Relaxed structures: Os3Hf on amorphous HfO2

The learned potential PET-MAD made the oxide and the electrode by melting and quenching. DFT then relaxed the atoms toward forces of 0.1 eV/Å.

A periodic stack of oxide and electrode (Hf61O84Os56), relaxed in r2SCAN:
201
Lattice="10.5 0 0 0 10.5 0 0 0 26.5136" pbc="T T T"
Hf 3.908 0.071 0.019
Hf 2.908 5.338 0.126
Hf 6.338 7.351 0.125
Hf 9.928 8.479 0.117
Hf 1.279 2.036 0.228
O 7.807 5.744 0.242
O 4.204 6.928 0.189
Hf 8.118 1.444 0.623
O 1.924 0.237 0.965
O 9.881 2.301 1.12
O 6.515 2.636 1.062
O 9.261 10.12 1.085
O 1.173 8.19 1.23
O 10.039 5.076 1.437
O 6.857 0.118 1.674
O 5.996 5.095 1.843
O 9.344 7.516 1.933
O 2.256 5.627 1.963
O 6.851 7.612 2.006
O 1.697 2.769 2.144
O 4.021 9.704 2.052
O 4.437 1.961 2.444
Hf 8.079 5.877 2.455
Hf 8.071 9.153 2.513
Hf 2.095 9.503 2.549
Hf 0.728 6.63 2.564
O 8.134 3.885 2.807
Hf 10.27 3.443 2.941
Hf 5.993 3.444 3.028
Hf 5.417 0.316 3.196
O 1.531 0.49 3.816
Hf 2.833 2.299 3.766
O 9.993 5.436 3.791
O 1.446 7.973 3.884
O 6.7 1.721 3.989
O 6.587 9.377 4.006
O 9.297 9.535 4.066
O 9.476 2.063 4.187
O 4.256 3.714 4.249
O 8.003 6.934 4.383
O 1.284 3.406 4.529
O 4.081 0.596 4.766
O 6.717 4.135 4.992
Hf 10.418 0.525 5.151
Hf 7.849 8.993 5.529
Hf 7.792 2.405 5.606
O 3.597 8.232 5.556
Hf 9.281 5.934 5.679
O 8.467 0.416 6.026
O 0.811 5.916 5.989
Hf 5.018 3.824 6.142
Hf 1.781 7.746 6.119
O 9.328 3.952 6.272
O 0.633 9.436 6.332
Hf 4.286 9.832 6.354
O 3.13 2.97 6.636
Hf 1.092 3.663 6.593
O 9.074 7.766 6.575
O 0.461 1.761 6.682
O 6.196 9.236 6.688
O 6.143 2.303 6.763
O 4.744 5.396 7.257
Hf 9.96 8.895 8.083
Os 2.221 9.944 8.146
Os 9.588 4.441 8.386
Hf 3.183 2.026 8.493
Os 6.662 9.537 8.6
Hf 3.828 5.732 8.955
Os 1.739 7.545 8.991
Os 0.472 1.472 9.097
Os 8.605 0.311 9.484
Os 5.915 1.297 9.517
Os 8.399 2.726 9.522
Os 1.563 4.217 9.525
Os 4.112 9.769 9.454
Os 10.057 6.528 9.565
Hf 7.394 5.765 9.812
Os 5.685 7.795 10.031
Os 8.304 8.379 10.309
Os 4.261 3.478 10.519
Hf 1.091 9.654 10.753
Os 6.692 3.546 11.043
Os 1.889 2.057 11.113
Os 3.498 7.908 11.178
Os 4.182 0.944 11.279
Hf 10 4.177 11.315
Os 1.459 6.412 11.351
Os 9.87 1.268 11.69
Os 4.981 5.722 11.697
Hf 7.201 0.758 11.836
Os 9.347 6.815 12.071
Os 2.484 4.3 12.18
Hf 6.642 8.049 12.529
Os 7.514 5.32 12.75
Os 9.122 9.44 12.854
Os 3.133 9.546 13.026
Os 8.31 2.926 13.101
Os 0.743 8.097 13.25
Os 0.601 2.916 13.436
Hf 5.239 3.187 13.395
Os 0.915 0.167 13.454
Os 5.327 0.22 13.531
Os 2.961 1.73 13.488
Os 3.191 6.624 13.502
Os 0.849 5.597 13.892
Os 5.528 5.893 14.252
Os 4.892 8.434 14.599
Os 7.421 9.679 14.735
Hf 8.891 6.953 14.942
Hf 9.375 1.38 15.12
Os 6.832 1.858 15.194
Hf 2.783 3.992 15.231
Os 7.483 4.356 15.249
Os 9.909 4.205 15.372
Os 10.159 9.44 15.403
Hf 2.287 8.374 15.526
Hf 4.354 0.935 15.827
Os 1.617 1.285 15.798
Os 4.036 6.438 16.286
Os 5.254 3.907 16.542
Os 0.863 5.862 16.706
Os 6.634 6.322 16.656
Os 5.734 8.616 16.885
Os 8.28 8.398 17.14
Os 7.092 0.245 17.215
Os 8.374 2.708 17.241
Os 0.632 3.033 17.172
Os 0.264 8.069 17.484
Os 2.097 10.165 17.531
Os 2.815 4.922 17.871
Hf 8.841 5.53 18.059
Hf 9.93 0.306 18.173
Os 5.951 2.276 18.213
Hf 3.165 2.394 18.236
Os 4.546 10.369 18.188
Hf 3.114 7.723 18.602
Hf 5.215 5.192 19.076
O 9.341 3.795 19.343
O 7.306 5.593 19.648
Hf 0.804 4.584 19.822
O 10.112 6.199 19.846
O 4.744 7.214 19.818
Hf 6.976 7.794 19.813
O 10.424 10.468 20.141
O 3.01 1.907 20.208
Hf 7.614 3.369 20.214
Hf 2.128 0.075 20.449
O 2.176 8.41 20.419
Hf 0.09 8.046 20.459
O 7.701 1.367 20.578
O 8.646 8.522 20.651
O 6.208 9.447 20.797
Hf 5.593 0.879 21.102
O 5.09 4.565 21.059
O 2.277 5.366 21.155
O 0.991 3.219 21.279
Hf 3.37 3.54 21.365
O 3.916 10.168 21.363
O 6.396 7.091 21.688
Hf 4.566 8.236 21.712
Hf 8.667 10.395 21.745
O 7.489 3.794 22.203
O 10.482 9.227 22.346
O 1.716 0.8 22.369
O 4.58 2.194 22.411
O 0.262 6.754 22.432
O 9.475 1.493 22.749
O 6.895 0.823 22.854
Hf 6.335 5.559 22.935
Hf 2.107 6.212 22.937
O 4.222 6.444 22.923
Hf 0.734 2.512 23.145
O 2.606 8.238 23.068
O 8.075 9.129 23.247
O 2.651 3.667 23.385
O 8.13 6.102 23.537
O 5.25 8.87 23.496
Hf 9.367 7.609 23.652
Hf 8.04 2.59 23.798
Hf 1.417 9.89 23.78
O 9.872 3.711 24.048
O 6.126 3.584 24.345
Hf 4.319 2.635 24.44
Hf 6.693 9.929 24.523
O 0.919 1.241 24.818
Hf 4.034 7.717 24.755
O 5.84 6.308 24.893
O 10.473 9.098 24.869
O 2.413 6.322 24.951
O 5.193 0.907 25.063
O 2.903 9.477 25.24
O 7.959 0.92 25.254
O 10.043 6.676 25.446
O 8.188 3.369 25.813
O 7.885 8.457 25.81
Hf 9.74 4.777 25.942
O 3.169 1.889 25.992
O 5.378 9.069 26.019
O 1.214 4.06 26.131
O 4.347 4.1 26.066
Hf 6.392 4.258 26.411

A periodic stack of oxide and electrode (Hf61O84Os56), relaxed in r2SCAN:
201
Lattice="10.5 0 0 0 10.5 0 0 0 27.2575" pbc="T T T"
O 6.789 0.718 0.069
O 6.231 4.722 0.057
Hf 8.227 5.313 0.183
O 9.624 10.48 0.172
Hf 2.832 1.708 0.324
O 4.007 3.411 0.3
O 1.415 5.788 0.292
Hf 6.232 2.67 0.71
O 8.261 3.263 0.759
Hf 5.321 10.058 0.779
O 1.39 8.306 0.907
O 4.155 8.35 0.927
Hf 5.595 6.665 1.009
O 6.841 8.646 1.145
O 9.468 7.941 1.276
O 3.783 5.884 1.402
O 9.818 5.109 1.515
O 4.701 1.446 1.633
Hf 10.215 3.15 1.569
O 2.201 0.256 1.688
Hf 0.191 9.778 1.752
O 1.926 2.893 1.977
O 7.357 5.996 2.025
Hf 0.541 6.68 2.011
O 10.361 1.313 2.433
O 5.573 3.887 2.394
Hf 3.557 4.223 2.439
O 7.137 1.955 2.721
Hf 7.956 7.957 2.744
O 5.349 9.93 2.806
O 8.849 9.825 2.855
O 5.436 7.363 3.066
O 2.159 7.385 3.177
Hf 3.784 8.677 3.188
Hf 1.986 1.236 3.529
Hf 7.241 4.056 3.559
O 1.344 5.026 3.601
O 9.589 6.92 3.608
Hf 5.372 1.329 3.675
O 9.182 3.288 3.699
Hf 8.742 1.051 3.862
O 0.915 9.85 3.864
O 3.611 2.606 3.956
O 3.52 0.044 4.337
O 4.049 5.243 4.263
O 6.945 0.415 4.663
O 7.557 8.136 4.707
O 7.329 5.592 4.812
O 0.782 1.977 4.91
O 6.057 3.095 4.911
Hf 2.376 6.431 4.975
Hf 0.516 3.899 5.084
Hf 5.668 6.803 5.09
O 3.814 7.906 5.082
O 9.212 0.117 5.626
Hf 9.07 6.649 5.558
O 0.68 7.319 5.631
Hf 0.3 9.339 5.743
Hf 4.361 3.762 5.873
O 9.696 4.88 6.048
O 2.183 4.64 6.173
Hf 7.395 9.606 6.208
Hf 3.656 0.095 6.577
O 3.55 2.062 6.561
O 5.049 5.596 6.591
O 6.141 7.994 6.615
O 5.691 0.025 6.782
O 9.104 8.307 6.847
O 1.692 10.041 6.798
Hf 5.73 6.9 8.294
Hf 2.52 4.693 8.435
Os 3.981 2.385 8.641
Hf 5.707 0.371 8.812
Os 2.844 9.567 8.856
Hf 9.043 7.783 9.013
Os 7.682 5.489 9.421
Os 6.488 2.854 9.509
Os 3.49 7.176 9.523
Os 8.957 3.285 9.723
Os 4.865 4.76 9.93
Os 1.062 7.843 9.925
Hf 0.23 0.441 10.001
Os 10.133 5.466 10.413
Os 7.194 9.233 10.37
Os 1.012 3.037 10.508
Os 3.027 0.725 10.607
Os 8.144 1.006 10.648
Os 4.687 9.217 10.643
Os 2.083 5.509 10.836
Os 3.415 3.129 11.06
Os 5.765 6.844 11.159
Os 8.214 6.947 11.64
Hf 7.086 4.152 11.731
Hf 5.776 1.188 11.808
Os 9.369 9.272 11.82
Os 3.093 7.679 12.009
Os 1.393 9.517 12.006
Os 9.651 2.574 12.237
Os 0.555 7.064 12.334
Os 1.555 1.431 12.697
Hf 4.316 5.165 12.777
Os 9.401 5.006 12.887
Os 3.765 10.295 12.95
Os 1.389 4.036 12.989
Os 6.981 8.849 13.162
Os 8.19 0.799 13.374
Os 3.928 2.449 13.415
Os 4.88 7.792 13.808
Os 9.269 7.769 13.974
Os 2.329 6.16 14.058
Os 0.142 10.171 14.214
Os 7.958 3.279 14.313
Hf 7.131 6.063 14.258
Hf 5.72 0.667 14.777
Os 5.619 3.75 14.77
Hf 2.381 8.819 14.846
Hf 0.238 2.412 14.957
Os 2.647 1.035 15.21
Hf 10.422 5.585 15.199
Os 8.311 9.6 15.427
Os 2.716 3.931 15.473
Os 4.512 6.002 15.551
Os 8.35 1.564 16.097
Hf 5.959 8.33 16.247
Os 10.428 8.316 16.344
Os 8.309 6.971 16.551
Os 2.1 6.464 16.667
Os 0.376 0.26 16.832
Os 4.609 2.411 16.811
Os 8.635 4.184 16.771
Os 4.057 10.2 17.032
Os 6.4 5.243 17.291
Os 6.532 0.3 17.413
Os 0.999 3.99 17.388
Os 2.023 8.853 17.615
Os 4.196 7.402 17.86
Os 8.402 9.204 17.904
Os 9.977 2.257 17.953
Hf 3.743 4.583 17.976
Hf 2.377 1.391 18.111
Hf 10.276 6.144 18.274
Hf 6.873 2.81 18.355
Os 7.014 7.192 18.724
Hf 5.388 9.291 19.349
O 2.122 1.119 20.26
O 9.935 5.94 20.275
O 6.895 3.365 20.358
Hf 7.822 5.274 20.403
Hf 0.456 2.293 20.454
O 6.746 8.256 20.589
O 4.903 10.055 21.249
O 1.276 3.88 21.381
O 9.496 1.825 21.63
O 4.005 2.69 21.712
O 6.32 5.5 21.688
Hf 3.365 0.724 21.818
Hf 0.435 5.644 22.014
Hf 5.765 3.688 22.059
Hf 6.497 9.031 22.331
O 8.941 5.229 22.437
O 8.567 9.74 22.361
O 2.513 5.854 22.481
O 2.507 9.488 22.796
O 0.517 7.496 23.007
Hf 8.462 1.165 23.12
Hf 2.575 3.666 23.108
O 6.545 0.41 23.242
O 2.039 1.701 23.18
O 7.26 2.935 23.151
Hf 2.748 7.56 23.518
O 4.872 7.841 23.46
O 4.504 4.241 23.686
O 7.609 7.847 23.698
O 0.608 4.483 23.814
Hf 9.606 8.685 23.756
O 4.215 0.681 23.981
Hf 8.475 4.326 24.096
O 0.16 10.43 24.268
Hf 2.418 0.059 24.592
O 9.309 2.491 24.56
O 6.729 5.191 24.737
Hf 6.176 7.161 24.902
O 8.233 0.179 25.19
Hf 5.872 0.637 25.157
O 2.114 6.343 25.166
O 2.695 3.634 25.325
O 2.692 8.706 25.369
Hf 4.751 4.288 25.695
O 9.476 8.216 25.652
Hf 10.072 1.143 25.827
O 5.886 2.595 25.827
Hf 1.01 4.728 25.777
O 9.406 5.065 25.82
O 6.117 9.159 25.862
O 1.567 0.905 26.22
O 4.616 6.428 26.204
O 4.12 0.475 26.561
O 7.298 7 26.698
Hf 8.15 9.121 26.744
Hf 2.694 7.316 26.923
O 0.34 2.933 26.951

A periodic stack of oxide and electrode (Hf61O84Os56), relaxed in r2SCAN:
201
Lattice="10.5 0 0 0 10.5 0 0 0 25.917" pbc="T T T"
O 8.891 7.532 0.217
Hf 0.666 0.238 0.325
O 6.799 9.073 0.288
O 8.995 0.738 0.428
Hf 7.014 3.563 0.428
Hf 4.028 5.715 0.448
O 7.268 5.518 0.494
O 2.563 7.169 0.713
Hf 0.41 7.211 0.907
O 5.035 1.363 1.099
Hf 3.397 2.8 1.135
O 5.133 7.198 1.526
Hf 7.173 7.367 1.51
O 9.704 3.284 1.607
O 2.117 9.86 1.78
O 1.601 3.426 1.893
Hf 3.773 8.779 1.938
O 7.084 2.698 2.147
O 4.106 4.641 2.128
O 0.332 0.824 2.241
Hf 8.929 1.482 2.359
O 10.449 8.42 2.438
O 0.096 5.9 2.495
O 8.001 8.356 3.047
Hf 5.604 1.503 3.114
O 3.725 2.342 3.117
O 4.699 10.099 3.083
O 7.358 0.442 3.181
O 7.603 5.899 3.191
Hf 0.309 4.014 3.394
Hf 0.991 9.784 3.532
O 2.942 8.296 3.79
Hf 9.495 7.071 3.878
O 9.024 2.83 4.002
Hf 3.864 4.207 4.083
O 2.012 5.049 4.335
O 9.695 0.132 4.365
O 5.876 3.383 4.39
Hf 7.719 4.468 4.559
Hf 7.655 9.631 4.693
O 2.29 0.279 4.788
O 9.605 5.214 4.776
O 4.376 6.019 4.783
O 0.666 7.873 4.849
O 0.819 2.697 5.049
O 5.889 8.708 5.005
O 5.488 0.869 5.18
Hf 2.363 6.888 5.203
Hf 4.09 9.762 5.151
O 8.506 7.933 5.545
Hf 9.479 1.696 5.768
O 3.775 3.084 5.878
Hf 5.624 7.007 6.037
Hf 2.225 1.809 6.224
O 7.779 2.897 6.205
O 6.881 5.413 6.183
O 3.672 8.047 6.271
O 8.08 0.223 6.37
Hf 5.679 2.476 6.393
O 3.538 0.181 6.957
O 0.495 1.102 7.048
Os 8.49 8.012 7.522
Os 4.041 6.855 8.236
Os 7.977 2.859 8.283
Hf 7.136 5.477 8.357
Hf 7.809 0.157 8.451
Os 5.142 0.217 8.691
Os 9.98 6.471 8.652
Os 6.289 8.226 8.665
Hf 2.42 10.226 8.71
Hf 0.111 1.902 8.936
Os 4.28 4.529 8.887
Os 10.189 9.131 9.013
Os 1.584 4.813 9.076
Os 1.713 7.477 9.091
Os 5.737 2.517 9.195
Os 2.917 2.417 9.335
Os 9.438 4.228 9.707
Os 4.017 8.619 10.084
Os 5.681 6.457 10.473
Hf 8.472 7.743 10.577
Os 3.165 6.067 10.772
Os 9.462 0.065 10.92
Os 6.449 9.612 11.02
Os 0.426 6.188 11.109
Os 1.586 1.269 11.247
Os 4.611 3.704 11.243
Hf 4.308 0.619 11.286
Os 1.821 3.921 11.438
Hf 1.49 8.936 11.43
Hf 7.326 1.69 11.558
Os 9.955 2.737 11.613
Hf 7.51 4.879 11.728
Hf 4.114 8.117 12.752
Os 6.829 7.493 12.914
Os 4.811 5.555 13.037
Os 9.877 7.935 12.997
Os 3.223 2.5 13.089
Os 8.132 9.722 13.127
Os 2.033 5.924 13.163
Hf 0.053 0.567 13.384
Os 5.818 3.073 13.55
Os 2.884 0.114 13.584
Os 8.677 3.163 13.651
Os 5.686 10.08 13.71
Os 0.94 3.439 13.977
Hf 9.784 5.62 14.29
Os 1.33 8.694 14.306
Os 7.048 5.277 14.438
Os 7.525 1.181 14.797
Os 3.63 4.283 14.868
Os 4.662 1.428 15.161
Os 5.47 7.524 15.211
Os 8.182 7.671 15.202
Os 2.887 6.894 15.291
Os 10.044 1.961 15.612
Os 3.739 9.378 15.613
Os 9.506 9.811 15.636
Os 2.236 2.037 15.709
Os 8.236 3.612 16.154
Os 5.716 3.903 16.223
Hf 1.445 4.845 16.26
Os 0.766 7.783 16.608
Hf 6.443 9.665 16.613
Os 4.434 5.846 17.005
Os 9.629 5.968 17.034
Os 7.031 6.106 16.967
Hf 1.196 10.447 17.093
Os 6.282 1.794 17.283
Os 3.89 0.328 17.599
Os 10.338 3.334 17.732
Os 8.551 8.425 17.693
Hf 3.634 3.117 17.788
Hf 8.704 0.914 18.085
Hf 3.219 7.961 18.121
Hf 7.85 4.182 18.705
O 0.399 0.198 18.99
O 1.72 7.103 19.317
O 3.63 1.768 19.418
Hf 1.486 5.098 19.434
O 3.326 4.406 19.577
Hf 0.176 8.546 19.605
O 8.568 7.733 19.729
O 0.721 3.016 19.825
Hf 4.895 5.687 19.838
Hf 5.77 1.597 19.915
O 7.831 0.983 20.011
O 6.206 3.778 20.005
O 4.281 7.703 20.007
Hf 1.796 1.156 20.246
O 8.863 4.524 20.535
Hf 7.667 9.5 20.46
O 5.656 10.162 20.692
O 1.72 9.433 20.914
O 6.601 5.968 21.238
Hf 3.871 9.364 21.225
O 9.575 9.614 21.227
O 0.058 7.291 21.266
O 1.318 4.975 21.459
Hf 8.658 6.754 21.579
O 3.244 0.775 21.736
Hf 7.247 3.925 21.849
Hf 10.389 3.526 21.878
O 4.029 5.692 21.887
O 0.924 1.758 22.032
O 5.971 2.328 22.037
O 7.278 8.255 22.146
O 8.693 2.503 22.557
Hf 0.33 8.825 22.704
O 8.79 5.104 22.843
Hf 5.536 6.728 22.901
O 4.327 8.481 22.948
Hf 2.405 5.243 23.15
O 3.264 3.29 23.27
O 6.186 4.606 23.447
O 1.673 7.173 23.432
O 9.394 7.465 23.509
Hf 2.292 1.434 23.554
O 0.766 4.011 23.687
O 1.945 9.91 23.664
Hf 5.129 2.863 23.752
O 9.579 10.027 23.929
O 7.063 10.442 23.99
O 4.302 1.048 24.217
Hf 8.663 1.404 24.282
O 6.948 6.971 24.331
O 4.037 6.416 24.432
Hf 7.994 8.743 24.449
Hf 2.84 8.301 24.626
O 0.205 1.741 24.762
Hf 8.662 5.733 24.786
O 6.728 2.059 24.988
O 8.726 3.635 25.153
Hf 5.625 0.166 25.482
O 0.915 8.81 25.618
O 2.499 4.461 25.728
O 10.486 5.577 25.675
O 2.253 1.584 25.85
O 4.994 3.813 25.79
Hf 0.519 3.619 25.869
O 4.108 9.333 25.86

A periodic stack of oxide and electrode (Hf61O84Os56), relaxed in r2SCAN:
201
Lattice="10.5 0 0 0 10.5 0 0 0 26.1851" pbc="T T T"
Hf 3.618 9.029 0.022
Hf 6.005 1.641 0.195
Hf 9.039 9.068 0.154
Hf 8.665 4.461 0.254
Hf 6.015 6.624 0.382
O 2.377 0.182 0.643
O 7.26 8.405 0.755
O 4.956 10.434 0.793
O 10.132 7.56 0.963
O 7.543 0.641 1.138
O 1.988 5.344 1.105
O 2.143 7.901 1.152
O 7.478 5.634 1.428
O 4.647 7.812 1.42
O 2.902 2.943 1.615
O 10.055 4.837 1.641
O 4.63 5.192 1.591
O 0.367 2.088 1.721
O 9.844 9.925 1.828
O 5.242 2.164 2.051
O 8.202 3.153 2.073
Hf 6.4 9.682 2.282
Hf 3.308 0.858 2.377
Hf 3.251 6.58 2.395
Hf 9.003 1.33 2.468
Hf 1.125 3.881 2.466
Hf 0.43 8.302 2.704
O 1.948 9.784 3.072
Hf 4.739 3.715 3.2
Hf 8.417 5.034 3.241
O 9.343 6.901 3.43
O 4.7 10.194 3.375
O 1.49 6.762 3.547
O 7.729 0.181 3.608
O 2.921 4.685 3.558
O 6.405 8.232 3.573
O 6.279 4.81 3.857
O 2.524 1.658 4.013
O 10.056 3.858 3.951
O 3.897 7.075 4.258
O 10.069 1.091 4.371
O 10.478 8.983 4.673
Hf 4.99 8.709 4.847
Hf 1.5 10.408 4.916
O 4.945 2.87 5.085
O 8.115 5.608 5.269
Hf 2.326 5.902 5.303
Hf 9.412 7.187 5.415
Hf 8.539 0.063 5.517
O 1.532 3.985 5.583
Hf 10.384 2.741 5.665
O 2.991 9.258 5.761
O 8.058 2.073 5.875
Hf 6.143 5.362 5.895
O 6.322 10.179 5.903
O 8.276 8.64 6.001
O 3.996 4.987 6.086
Hf 3.114 2.83 6.189
O 0.535 6.335 6.199
O 5.864 7.357 6.151
O 1.377 1.487 6.278
O 4.006 1.015 6.441
Hf 5.976 1.581 6.557
O 6.679 3.803 7.095
Hf 6.941 8.502 7.583
Os 10.232 5.153 7.674
Hf 3.378 10.023 7.673
Os 10.264 0.584 8.025
Hf 8.384 2.936 8.006
Os 3.647 5.598 8.07
Os 0.616 3.011 8.763
Os 8.509 6.432 8.758
Os 7.846 0.403 8.895
Os 3.414 3.101 8.956
Os 5.804 4.123 8.998
Os 1.295 9.118 9.113
Os 5.463 1.623 9.281
Os 5.739 6.641 9.251
Os 9.338 8.852 9.337
Os 5.291 9.484 9.446
Os 1.983 0.974 9.566
Hf 1.217 6.029 9.691
Os 3.358 7.732 9.803
Os 7.525 2.549 10.566
Os 9.742 4.177 10.61
Os 3.76 5.131 10.565
Hf 10.018 1.251 10.655
Os 7.343 5.188 10.731
Os 1.852 3.517 11.027
Os 6.949 8.147 10.95
Os 3.965 0.79 11.095
Os 9.466 6.834 11.088
Os 6.557 0.232 11.437
Os 2.088 9.497 11.512
Os 9.042 9.333 11.849
Hf 5.279 3.1 12.023
Os 5.452 6.315 12.01
Os 4.64 8.933 12.026
Os 2.788 7.06 12.216
Os 0.562 5.498 12.473
Os 8.425 1.266 12.864
Os 0.059 2.931 12.886
Os 8.073 3.827 12.857
Os 0.496 8.081 12.874
Hf 2.425 1.64 13.16
Os 0.19 0.159 13.296
Hf 8.14 6.833 13.372
Os 6.847 9.247 13.541
Hf 3.041 4.753 13.6
Os 4.799 0.54 13.675
Os 5.944 4.864 14.192
Os 4.728 7.226 14.196
Hf 2.778 9.221 14.573
Os 0.168 4.5 14.81
Os 1.7 6.757 14.768
Hf 6.825 1.74 14.888
Os 4.476 3.003 14.948
Os 0.167 9.26 15.301
Hf 9.9 1.71 15.412
Os 8.224 4.534 15.385
Os 5.293 9.277 15.614
Os 6.907 6.84 15.724
Os 9.684 6.773 15.759
Os 1.811 2.764 16.075
Os 3.746 0.885 16.207
Hf 8.094 9.293 16.157
Hf 3.84 6.654 16.686
Os 6.113 4.244 16.777
Os 1.391 0.131 16.871
Os 1.338 5.106 16.933
Os 8.06 2.554 17.115
Hf 1.068 7.778 17.473
Hf 3.669 3.559 17.735
Os 3.492 9.232 17.742
Hf 5.872 0.795 17.795
Os 5.934 8.363 17.846
Hf 9.002 5.384 17.877
Hf 0.267 2.507 18.288
Os 5.906 5.926 18.444
O 0.373 7.853 19.364
O 1.413 1.324 19.698
O 5.371 0.869 19.806
O 3.686 3.287 19.803
Hf 1.302 9.609 19.912
O 3.374 9.745 19.878
O 9.119 5.54 20.028
O 10.307 3.127 20.292
O 7.365 8.657 20.337
Hf 3.362 1.357 20.371
Hf 5.303 9.051 20.424
O 6.651 3.708 20.599
Hf 7.438 6.685 20.615
Hf 4.287 5.112 20.711
O 10.064 10.243 20.694
O 2.448 5.764 20.824
O 5.4 6.942 20.802
Hf 0.638 6.513 20.91
O 8.312 1.732 21.004
Hf 8.588 3.802 21.193
Hf 6.351 1.884 21.358
Hf 0.139 1.568 21.609
O 9.249 7.589 21.745
O 1.472 8.236 21.67
O 2.053 0.336 21.788
Hf 8.519 9.527 21.815
O 6.534 10.319 21.98
O 4.336 1.737 22.13
O 7.629 5.446 22.415
O 4.335 8.885 22.364
O 4.812 4.649 22.563
O 0.019 5.557 22.637
O 1.66 2.762 22.664
O 9.573 3.048 22.879
O 9.372 0.464 23.007
O 6.984 2.742 23.123
Hf 2.476 9.252 23.093
O 7.622 8.435 23.508
Hf 8.94 6.716 23.658
Hf 3.129 1.722 23.816
Hf 5.827 9.457 23.793
Hf 6.236 4.498 23.868
Hf 0.667 4.044 23.97
O 1.568 0.434 24.262
Hf 8.514 1.75 24.289
O 3.978 10.354 24.388
O 6.784 0.531 24.742
O 10.031 8.047 24.743
O 2.121 5.3 24.784
O 2.299 8.152 24.793
O 7.479 5.877 24.997
O 10 5.475 25.129
O 4.518 2.604 25.162
O 1.982 2.824 25.247
O 5.216 8.099 25.157
O 9.932 2.906 25.344
O 5.002 5.251 25.339
O 9.569 0.405 25.587
O 7.267 3.144 25.595
Hf 1.053 6.844 25.816
Hf 0.842 1.254 26.035
Hf 3.373 4.231 26.124
